Relaxed crystal structures

Na4FeI6F (F-43m), relaxed in r2SCAN+U:
{"group": "F-43m", "cell": {"a": 12.517}, "sites": [["Na", "16e", 0.3511, 0.3511, 0.3511], ["Fe", "4a", 0, 0, 0], ["I", "24f", 0.225, 0, 0], ["F", "4c", 0.25, 0.25, 0.25]]}

TlFeI3 (Pnma), relaxed in r2SCAN+U:
{"group": "Pnma", "cell": {"a": 10.171, "b": 4.312, "c": 16.049}, "sites": [["Tl", "4c", 0.4602, 0.25, 0.8292], ["Fe", "4c", 0.1603, 0.25, 0.0516], ["I", "4c", 0.272, 0.25, 0.2085], ["I", "4c", 0.1739, 0.25, 0.4923], ["I", "4c", 0.0216, 0.25, 0.8978]]}

FeI3 (R-3c), relaxed in r2SCAN+U:
{"group": "R-3c", "cell": {"a": 7.072, "c": 19.043}, "sites": [["Fe", "6b", 0, 0, 0], ["I", "18e", 0.6508, 0, 0.25]]}

NaFeI2F2 (I4122), relaxed in r2SCAN+U:
{"group": "I4_122", "cell": {"a": 5.951, "c": 16.655}, "sites": [["Fe", "4a", 0, 0, 0], ["Na", "4b", 0, 0, 0.5], ["F", "8d", 0.2185, 0.2185, 0], ["I", "8f", -0.2241, 0.25, 0.125]]}

FeI2 (Pnnm), relaxed in r2SCAN+U:
{"group": "Pnnm", "cell": {"a": 6.597, "b": 6.95, "c": 4.226}, "sites": [["Fe", "2a", 0, 0, 0], ["I", "4g", 0.2708, 0.334, 0]]}

FeIF (P42/mmc), relaxed in r2SCAN+U:
{"group": "P4_2/mmc", "cell": {"a": 4.007, "c": 8.208}, "sites": [["Fe", "2c", 0, 0.5, 0], ["I", "2e", 0, 0, 0.25], ["F", "2b", 0.5, 0.5, 0]]}

ZnFeI2F2 (I4122), relaxed in r2SCAN+U:
{"group": "I4_122", "cell": {"a": 5.666, "c": 16.124}, "sites": [["Fe", "4a", 0, 0, 0], ["Zn", "4b", 0, 0, 0.5], ["F", "8d", 0.2467, 0.2467, 0], ["I", "8f", -0.2561, 0.25, 0.125]]}

FeCrI2F2 (I4122), relaxed in r2SCAN+U:
{"group": "I4_122", "cell": {"a": 5.645, "c": 16.779}, "sites": [["Fe", "4a", 0, 0, 0], ["Cr", "4b", 0, 0, 0.5], ["F", "8d", 0.2508, 0.2508, 0], ["I", "8f", -0.2454, 0.25, 0.125]]}

FeCrI2F2 (Pmna), relaxed in r2SCAN+U:
{"group": "Pmna", "cell": {"a": 8.387, "b": 5.642, "c": 5.646}, "sites": [["Fe", "2a", 0, 0, 0], ["Cr", "2c", 0.5, 0.5, 0], ["I", "4g", 0.25, 0.2446, 0.25], ["F", "4h", 0, 0.2541, 0.7528]]}

MnFeI2F2 (I4122), relaxed in r2SCAN+U:
{"group": "I4_122", "cell": {"a": 5.725, "c": 16.709}, "sites": [["Fe", "4a", 0, 0, 0], ["Mn", "4b", 0, 0, 0.5], ["F", "8d", 0.2425, 0.2425, 0], ["I", "8f", -0.2472, 0.25, 0.125]]}
